Relaxed surfaces of MnRhAl (P4/mmm)

Miller indices refer to the conventional cell with roughly a = 4.1 Å, c = 9.9 Å. A slab's termination, or an adsorbate's site, needn't be the most stable one. Unless it was free, the lattice is the bulk crystal's, which may come from another functional.

A (100) slab (24 Al, 24 Mn and 24 Rh atoms), relaxed in r2SCAN with the first 24 atoms held:
72
Lattice="8.2465 0 0 -4.1233 9.8418 0 0 0 24.5452" pbc="T T F"
Mn 4.043 0 11.252
Mn 8.166 0 11.252
Rh 2.033 1.868 11.252
Rh 6.156 1.868 11.252
Al -0.01 3.381 11.252
Al 4.114 3.381 11.252
Rh -2.062 4.921 11.252
Rh 2.061 4.921 11.252
Al -0.01 6.461 11.252
Al 4.114 6.461 11.252
Rh -2.09 7.974 11.252
Rh 2.033 7.974 11.252
Mn 2.038 0 13.293
Mn 6.162 0 13.293
Mn 0.066 1.664 13.293
Mn 4.189 1.664 13.293
Al 2.084 3.377 13.293
Al 6.207 3.377 13.293
Rh 0.005 4.921 13.293
Rh 4.128 4.921 13.293
Al -2.039 6.465 13.293
Al 2.084 6.465 13.293
Mn 0.066 8.178 13.293
Mn 4.189 8.178 13.293
Al 0.044 3.405 7.018
Al 4.167 3.405 7.018
Al 0.044 6.437 7.018
Al 4.167 6.437 7.018
Mn 4.118 0 7.133
Mn 8.241 0 7.133
Rh -2.026 4.921 7.163
Rh 2.097 4.921 7.163
Rh 2.122 1.867 7.365
Rh 6.246 1.867 7.365
Rh -2.001 7.975 7.365
Rh 2.122 7.975 7.365
Mn 0.061 1.703 9.164
Mn 4.184 1.703 9.164
Al 2.094 3.435 9.196
Al 6.217 3.435 9.196
Rh 0.022 4.921 9.222
Rh 4.145 4.921 9.222
Al -2.03 6.407 9.196
Al 2.094 6.407 9.196
Mn 0.061 8.139 9.164
Mn 4.184 8.139 9.164
Mn 2.041 0 9.261
Mn 6.165 0 9.261
Mn 4.04 0 15.346
Mn 8.163 0 15.346
Al -0.008 3.439 15.341
Al 4.115 3.439 15.341
Rh -2.06 4.921 15.299
Rh 2.064 4.921 15.299
Al -0.008 6.403 15.341
Al 4.115 6.403 15.341
Rh 2.039 1.92 15.355
Rh 6.162 1.92 15.355
Rh -2.084 7.922 15.355
Rh 2.039 7.922 15.355
Mn 2.014 0 17.148
Mn 6.138 0 17.148
Mn 0.056 1.809 17.367
Mn 4.18 1.809 17.367
Rh 0.015 4.921 17.364
Rh 4.138 4.921 17.364
Mn 0.056 8.033 17.367
Mn 4.18 8.033 17.367
Al 2.086 3.526 17.475
Al 6.21 3.526 17.475
Al -2.037 6.316 17.475
Al 2.086 6.316 17.475

A (001) slab (16 Al, 16 Mn and 16 Rh atoms), relaxed in r2SCAN with the first 24 atoms held:
48
Lattice="4.0821 0 0 0 8.2465 0 0 0 32.3595" pbc="T T F"
Rh 0 0.005 12.091
Rh 2.041 2.061 12.091
Rh 0 4.128 12.091
Rh 2.041 6.184 12.091
Al 0 2.084 13.635
Al 2.041 4.114 13.631
Al 0 6.207 13.635
Al 2.041 8.237 13.631
Rh 2.041 2.033 15.144
Rh 2.041 6.156 15.144
Mn 0 0.066 15.348
Mn 0 4.189 15.348
Mn 0 2.038 17.012
Mn 2.041 4.043 17.012
Mn 0 6.162 17.012
Mn 2.041 8.166 17.012
Mn 0 0.066 18.676
Mn 0 4.189 18.676
Rh 2.041 2.033 18.88
Rh 2.041 6.156 18.88
Al 0 2.084 20.389
Al 2.041 4.114 20.393
Al 0 6.207 20.389
Al 2.041 8.237 20.393
Mn 0 2.056 7.289
Mn 2.041 4.061 7.325
Mn 0 6.18 7.289
Mn 2.041 8.184 7.325
Mn 0 0.054 8.878
Mn 0 4.178 8.878
Rh 2.041 2.033 9.023
Rh 2.041 6.156 9.023
Al 0 2.079 10.56
Al 2.041 4.114 10.561
Al 0 6.203 10.56
Al 2.041 8.237 10.561
Rh 0 0.006 21.904
Rh 2.041 2.063 21.921
Rh 0 4.129 21.904
Rh 2.041 6.187 21.921
Al 2.041 0.003 23.493
Al 0 2.066 23.496
Al 2.041 4.127 23.493
Al 0 6.19 23.496
Rh 2.041 2.065 24.907
Rh 2.041 6.188 24.907
Mn 0 0.006 25.39
Mn 0 4.13 25.39

A (112) slab (40 Al, 40 Mn and 40 Rh atoms), relaxed in r2SCAN with the first 44 atoms held:
120
Lattice="11.4248 0 0 0.0592 11.6041 0 0 0 26.5656" pbc="T T F"
Rh 1.307 2.837 10.967
Rh 1.32 5.734 10.971
Rh 1.337 8.639 10.967
Rh 1.35 11.536 10.971
Al 10.665 1.388 11.429
Al 10.665 4.267 11.446
Al 10.695 7.191 11.429
Al 10.695 10.069 11.446
Mn 8.43 2.782 11.852
Rh 8.654 5.749 11.899
Mn 8.459 8.584 11.852
Rh 8.684 11.551 11.899
Mn 6.284 1.391 12.203
Mn 6.319 4.333 12.168
Mn 6.314 7.193 12.203
Mn 6.349 10.135 12.168
Rh 3.948 2.843 12.5
Rh 3.977 8.645 12.5
Mn 4.104 5.676 12.661
Mn 4.133 11.478 12.661
Al 1.893 1.375 12.993
Al 1.9 4.253 13.014
Al 1.923 7.177 12.993
Al 1.929 10.055 13.014
Rh 11.257 2.811 13.47
Rh 11.274 5.716 13.466
Rh 11.286 8.613 13.47
Rh 11.303 11.518 13.466
Al 9.177 1.344 13.945
Al 9.207 4.268 13.928
Al 9.206 7.146 13.945
Al 9.236 10.07 13.928
Rh 7.166 2.827 14.398
Mn 6.971 5.662 14.351
Rh 7.195 8.629 14.398
Mn 7.001 11.464 14.351
Mn 4.831 1.41 14.667
Mn 4.825 4.271 14.702
Mn 4.861 7.212 14.667
Mn 4.855 10.073 14.702
Rh 2.489 5.723 14.999
Rh 2.519 11.525 14.999
Mn 2.616 2.754 15.16
Mn 2.645 8.556 15.16
Mn 9.175 1.567 7.343
Mn 9.304 4.403 7.328
Mn 9.204 7.369 7.343
Mn 9.334 10.205 7.328
Mn 7.057 5.7 7.658
Mn 7.086 11.502 7.658
Rh 6.926 2.918 7.771
Rh 6.956 8.72 7.771
Al 4.822 1.419 7.871
Al 4.802 4.284 7.894
Al 4.852 7.221 7.871
Al 4.832 10.086 7.894
Rh 2.905 2.835 8.548
Rh 2.883 5.755 8.516
Rh 2.935 8.637 8.548
Rh 2.913 11.557 8.516
Al 0.808 1.412 8.816
Al 0.844 4.284 8.808
Al 0.838 7.214 8.816
Al 0.874 10.086 8.808
Rh 10.201 2.867 9.377
Mn 10.01 5.728 9.368
Rh 10.231 8.669 9.377
Mn 10.04 11.53 9.368
Mn 7.843 1.437 9.726
Mn 7.872 7.239 9.726
Mn 7.826 4.334 9.763
Mn 7.856 10.136 9.763
Rh 5.509 5.758 10.024
Rh 5.539 11.56 10.024
Mn 5.586 2.799 10.112
Mn 5.616 8.601 10.112
Al 3.374 1.357 10.5
Al 3.391 4.308 10.473
Al 3.403 7.159 10.5
Al 3.421 10.11 10.473
Al 0.437 4.251 15.533
Al 0.467 10.053 15.533
Al 0.408 1.325 15.555
Al 0.437 7.127 15.555
Rh 9.789 2.797 15.953
Rh 9.813 5.69 15.97
Rh 9.819 8.599 15.953
Rh 9.843 11.492 15.97
Al 7.719 1.336 16.452
Al 7.711 4.24 16.467
Al 7.748 7.138 16.452
Al 7.741 10.042 16.467
Rh 5.638 5.717 16.846
Rh 5.668 11.52 16.846
Mn 5.477 2.745 16.856
Mn 5.506 8.547 16.856
Mn 3.255 1.318 17.149
Mn 3.297 4.296 17.101
Mn 3.284 7.12 17.149
Mn 3.326 10.098 17.101
Rh 0.963 2.779 17.478
Rh 0.993 8.581 17.478
Mn 1.135 5.603 17.822
Mn 1.165 11.405 17.822
Al 10.251 1.361 18.082
Al 10.257 4.191 18.096
Al 10.281 7.164 18.082
Al 10.286 9.993 18.096
Rh 8.193 2.779 18.403
Rh 8.226 5.681 18.414
Rh 8.222 8.581 18.403
Rh 8.255 11.483 18.414
Al 6.242 1.333 19.021
Rh 4.201 2.774 19.038
Al 6.27 4.21 19.033
Al 6.272 7.135 19.021
Rh 4.231 8.576 19.038
Al 6.299 10.012 19.033
Mn 3.95 5.586 19.282
Mn 3.979 11.388 19.282

A (102) slab (32 Al, 32 Mn and 32 Rh atoms, net moment 0.3 μB), relaxed in r2SCAN with the first 36 atoms held:
96
Lattice="8.2465 0 0 -4.1233 12.7873 0 0 0 26.9072" pbc="T T F"
Al -0.01 3.669 11.295
Al 4.114 3.669 11.295
Rh -2.09 10.316 11.504
Rh 2.033 10.316 11.504
Rh 0.005 1.181 11.883
Rh 4.128 1.181 11.883
Mn -2.085 7.575 11.883
Mn 2.038 7.575 11.883
Rh 2.033 4.834 12.261
Rh 6.156 4.834 12.261
Al -0.01 11.48 12.471
Al 4.114 11.48 12.471
Al 2.084 2.369 12.868
Al 6.207 2.369 12.868
Mn 0.066 8.856 12.945
Mn 4.189 8.856 12.945
Mn -0.081 6.272 13.454
Mn 4.043 6.272 13.454
Rh -2.062 12.665 13.454
Rh 2.061 12.665 13.454
Mn 0.066 3.688 13.962
Mn 4.189 3.688 13.962
Al -2.039 10.174 14.039
Al 2.084 10.174 14.039
Al -0.01 1.063 14.437
Al 4.114 1.063 14.437
Rh -2.09 7.709 14.646
Rh 2.033 7.709 14.646
Mn 2.038 4.969 15.024
Mn 6.162 4.969 15.024
Rh 0.005 11.362 15.024
Rh 4.128 11.362 15.024
Rh 2.033 2.228 15.403
Rh 6.156 2.228 15.403
Al -0.01 8.874 15.612
Al 4.114 8.874 15.612
Rh 2.056 5.178 7.344
Mn -0.028 11.61 7.363
Mn 0.121 8.725 7.722
Al 2.074 2.751 7.777
Mn 4.177 8.683 7.785
Al 6.194 2.702 7.858
Al -0.097 6.137 8.039
Al 4.207 6.119 8.039
Rh 2.12 0.123 8.531
Rh 6.162 0.094 8.534
Rh -0.017 3.784 8.775
Rh 4.156 3.777 8.776
Mn -2.058 10.161 8.756
Mn 2.013 10.169 8.808
Rh -2.065 7.465 9.114
Al 0.012 1.344 9.227
Rh 2.052 7.487 9.155
Al 4.135 1.339 9.254
Al 6.203 4.984 9.627
Al 2.086 4.986 9.722
Mn 4.181 11.499 9.691
Mn 0.041 11.515 9.865
Rh 2.059 2.479 10.342
Mn -0.082 8.907 10.333
Mn 4.028 8.927 10.346
Rh 6.192 2.497 10.355
Mn 0.041 6.309 10.77
Mn 4.208 6.314 10.771
Al 2.069 0.013 10.941
Al 6.21 0.019 10.939
Al -2.053 12.526 15.966
Al 2.084 12.529 15.968
Mn 0.039 6.229 16.142
Mn 4.211 6.235 16.13
Mn -0.08 3.619 16.565
Mn 4.03 3.634 16.568
Rh -2.064 10.047 16.553
Rh 2.069 10.063 16.564
Mn 4.17 1.035 17.047
Mn 0.049 1.039 17.207
Al 2.089 7.552 17.187
Al -2.046 7.564 17.284
Al 0.021 11.208 17.653
Al 4.121 11.198 17.679
Rh 2.057 5.047 17.75
Rh 6.185 5.091 17.8
Mn 2.06 2.374 18.124
Mn 6.139 2.386 18.123
Rh -0.012 8.769 18.126
Rh 4.154 8.761 18.136
Rh -2.009 12.416 18.371
Rh 2.037 12.454 18.377
Al -0.097 6.434 18.88
Al 4.192 6.404 18.855
Al -2.046 9.83 19.05
Mn 0.1 3.87 19.13
Al 2.069 9.807 19.132
Mn 4.193 3.814 19.174
Mn 4.084 0.921 19.547
Rh 2.058 7.38 19.566
